Relaxed surfaces of Ba4OF6 (P42/nmc)

Miller indices refer to the conventional cell with roughly a = 8.7 Å, c = 6.3 Å. A slab's termination, or an adsorbate's site, needn't be the most stable one. Unless it was free, the lattice is the bulk crystal's, which may come from another functional.

A (201) slab (24 Ba, 36 F and 6 O atoms), relaxed in r2SCAN:
66
Lattice="8.7013 0 0 0 15.2375 0 0 0 25.1223" pbc="T T F"
F 6.526 15.202 7.927
F 0.143 11.661 8.081
F 4.207 11.661 8.081
F 2.175 7.912 8.264
F 0.165 3.814 8.452
F 4.186 3.814 8.452
O 2.175 0.229 8.648
Ba 6.526 12.645 8.754
Ba 4.388 1.145 8.926
Ba 8.664 1.145 8.926
Ba 6.526 4.879 9.002
Ba 2.175 5.454 9.043
Ba 0.081 9.297 9.184
Ba 4.27 9.297 9.184
Ba 2.175 13.052 9.151
F 4.668 6.653 9.607
F 8.384 6.653 9.607
O 6.526 10.266 9.848
F 6.526 2.521 9.917
F 2.175 10.492 10.082
F 4.696 13.949 10.169
F 8.355 13.949 10.169
F 6.526 5.064 11.514
O 2.175 5.293 11.517
F 0.163 1.542 11.558
F 4.188 1.542 11.558
F 0.243 8.955 11.822
F 4.108 8.955 11.822
F 2.175 13.051 11.836
Ba 4.371 6.341 12.377
Ba 8.681 6.341 12.377
Ba 6.526 10.1 12.391
Ba 6.526 2.518 12.519
Ba 2.175 2.947 12.603
Ba 2.175 10.603 12.731
Ba 0.02 14.362 12.745
Ba 4.33 14.362 12.745
F 6.526 7.652 13.287
F 4.593 11.748 13.3
F 8.459 11.748 13.3
O 6.526 0.173 13.605
F 2.175 0.402 13.608
F 4.513 3.924 13.565
F 8.538 3.924 13.565
F 0.346 6.754 14.954
F 4.005 6.754 14.954
F 6.526 10.211 15.04
F 2.175 2.945 15.205
O 2.175 10.437 15.275
F 0.318 14.05 15.515
F 4.033 14.05 15.515
Ba 4.431 11.406 15.939
Ba 8.621 11.406 15.939
Ba 6.526 7.651 15.972
Ba 6.526 0.012 16.079
Ba 2.175 0.586 16.121
Ba 0.037 4.32 16.197
Ba 4.313 4.32 16.197
Ba 2.175 8.058 16.369
O 6.526 5.237 16.475
F 4.515 1.652 16.671
F 8.537 1.652 16.671
F 6.526 12.791 16.859
F 4.494 9.042 17.042
F 8.558 9.042 17.042
F 2.175 5.501 17.195

A (101) slab (24 Ba, 36 F and 6 O atoms), relaxed in r2SCAN:
66
Lattice="8.7013 0 0 0 10.7158 0 0 0 30.68" pbc="T T F"
F 2.175 1.199 7.886
Ba 2.175 9.379 8.056
F 4.352 10.19 8.942
F 8.7 10.19 8.942
F 0.138 4.679 8.96
F 4.213 4.679 8.96
Ba 0.063 2.056 9.312
Ba 4.288 2.056 9.312
Ba 6.526 5.334 10.012
F 6.526 7.938 10.115
O 2.175 8.176 10.128
O 6.526 2.775 10.286
Ba 2.175 5.593 10.421
F 2.175 2.923 10.506
Ba 4.432 8.888 11.258
Ba 8.62 8.888 11.258
F 0.238 0.857 11.693
F 4.112 0.857 11.693
F 4.574 6.188 11.656
F 8.478 6.188 11.656
Ba 6.526 1.754 12.634
F 6.526 9.856 12.614
F 2.175 4.759 12.934
Ba 2.175 2.137 13.06
F 0.24 8.42 13.912
F 4.111 8.42 13.912
F 4.589 3.049 13.952
F 8.463 3.049 13.952
Ba 0.04 5.703 14.26
Ba 4.31 5.703 14.26
Ba 6.526 8.989 15.097
F 6.526 0.955 15.183
O 6.526 6.443 15.298
O 2.175 1.093 15.382
F 2.175 6.582 15.497
Ba 2.175 9.263 15.583
Ba 4.391 1.833 16.42
Ba 8.661 1.833 16.42
F 0.238 4.487 16.728
F 4.113 4.487 16.728
F 4.59 9.832 16.768
F 8.462 9.832 16.768
Ba 6.526 5.399 17.62
F 6.526 2.777 17.746
Ba 2.175 5.783 18.046
F 2.175 8.397 18.066
F 0.223 1.348 19.024
F 4.128 1.348 19.024
F 4.589 6.68 18.987
F 8.463 6.68 18.987
Ba 0.081 9.364 19.422
Ba 4.269 9.364 19.422
F 6.526 4.613 20.174
Ba 6.526 1.943 20.259
O 2.175 4.762 20.394
O 6.526 10.076 20.552
F 2.175 10.314 20.565
Ba 2.175 2.202 20.668
Ba 4.414 5.481 21.368
Ba 8.638 5.481 21.368
F 4.488 2.857 21.719
F 8.563 2.857 21.719
F 0.001 8.063 21.738
F 4.35 8.063 21.738
Ba 6.526 8.873 22.624
F 6.526 6.337 22.794

A (100) slab (16 Ba, 24 F and 4 O atoms), relaxed in r2SCAN with the first 22 atoms held:
44
Lattice="6.2544 0 0 0 8.7013 0 0 0 31.2669" pbc="T T F"
Ba 5.979 0.033 12.251
F 1.345 2.175 12.251
F 4.472 2.175 12.251
Ba 5.979 4.318 12.251
O 4.691 6.526 12.251
F 1.564 4.59 14.186
F 1.564 8.462 14.186
Ba 2.852 2.175 14.393
Ba 3.403 6.526 14.458
F 4.691 0.24 14.666
F 4.691 4.111 14.666
O 1.564 2.175 16.601
Ba 0.275 4.383 16.601
F 1.783 6.526 16.601
F 4.91 6.526 16.601
Ba 0.275 8.669 16.601
F 4.691 0.24 18.537
F 4.691 4.111 18.537
Ba 3.403 6.526 18.744
Ba 2.852 2.175 18.809
F 1.564 4.59 19.016
F 1.564 8.462 19.016
F 1.792 6.526 7.844
F 5.03 6.526 7.918
Ba 0.339 4.417 8.044
Ba 0.339 8.635 8.044
O 1.278 2.175 8.153
F 4.704 0.232 9.823
F 4.704 4.118 9.823
Ba 3.453 6.526 9.951
Ba 2.852 2.175 10.102
F 1.584 4.629 10.324
F 1.584 8.423 10.324
Ba 6.003 0.024 21.001
F 1.356 2.175 20.957
F 4.455 2.175 20.98
Ba 6.003 4.326 21.001
O 4.669 6.526 20.977
F 1.723 4.592 22.698
F 1.723 8.46 22.698
Ba 2.921 2.175 22.987
Ba 3.427 6.526 23.063
F 4.571 0.196 23.271
F 4.571 4.154 23.271

A (111) slab (24 Ba, 36 F and 6 O atoms), relaxed in r2SCAN:
66
Lattice="10.7158 0 0 3.6504 10.0749 0 0 0 27.2486" pbc="T T F"
F 2.607 1.81 7.878
Ba 5.348 2.036 8.069
F 11.25 4.347 8.059
F 5.943 4.588 8.156
F 13.806 8.787 8.197
Ba 5.553 9.509 8.161
F 9.575 6.755 8.325
Ba 12.122 6.76 8.418
O 7.675 1.95 8.529
Ba 8.644 4.235 8.452
F 8.067 9.726 8.678
Ba 1.774 3.15 10.018
F 0.921 0.589 10.133
Ba 8.949 0.597 10.107
F 5.97 7.965 10.119
F 4.443 2.829 10.338
O 2.509 5.613 10.291
F 11.328 8.329 10.352
Ba 5.084 5.461 10.512
F 7.759 5.496 10.531
Ba 8.688 7.945 10.509
F 9.887 3.162 10.589
F 7.678 1.591 12.302
Ba 12.528 6.944 12.384
F 13.408 9.411 12.39
Ba 5.377 9.451 12.373
F 2.286 2.038 12.485
F 9.896 6.513 12.537
F 5.945 4.19 12.65
O 7.905 9.316 12.551
Ba 5.026 1.668 12.72
Ba 8.575 4.159 12.702
F 4.512 6.935 12.76
Ba 8.869 0.562 14.529
F 2.318 5.37 14.489
Ba 8.971 8.146 14.547
F 11.601 8.115 14.599
O 9.641 2.989 14.697
F 7.65 5.792 14.712
F 0.894 0.192 14.764
F 6.217 0.639 14.947
Ba 1.453 2.854 14.876
F 4.137 2.894 14.858
Ba 5.018 5.361 14.865
Ba 8.858 4.359 16.74
F 9.787 6.808 16.718
Ba 12.462 6.844 16.737
F 7.659 9.142 16.659
F 6.218 3.976 16.896
F 13.103 9.476 16.91
O 4.321 6.691 16.958
F 2.259 1.641 17.116
Ba 4.947 1.633 17.142
F 11.576 4.34 17.13
Ba 5.056 9.154 17.231
F 9.479 2.578 18.571
O 6.22 0.28 18.719
Ba 5.424 5.545 18.831
Ba 8.902 8.07 18.797
F 7.971 5.55 18.924
Ba 1.277 2.795 19.088
F 3.74 3.518 19.052
F 11.603 7.717 19.093
Ba 8.548 0.193 19.18
F 6.296 7.957 19.19
F 0.573 0.42 19.37
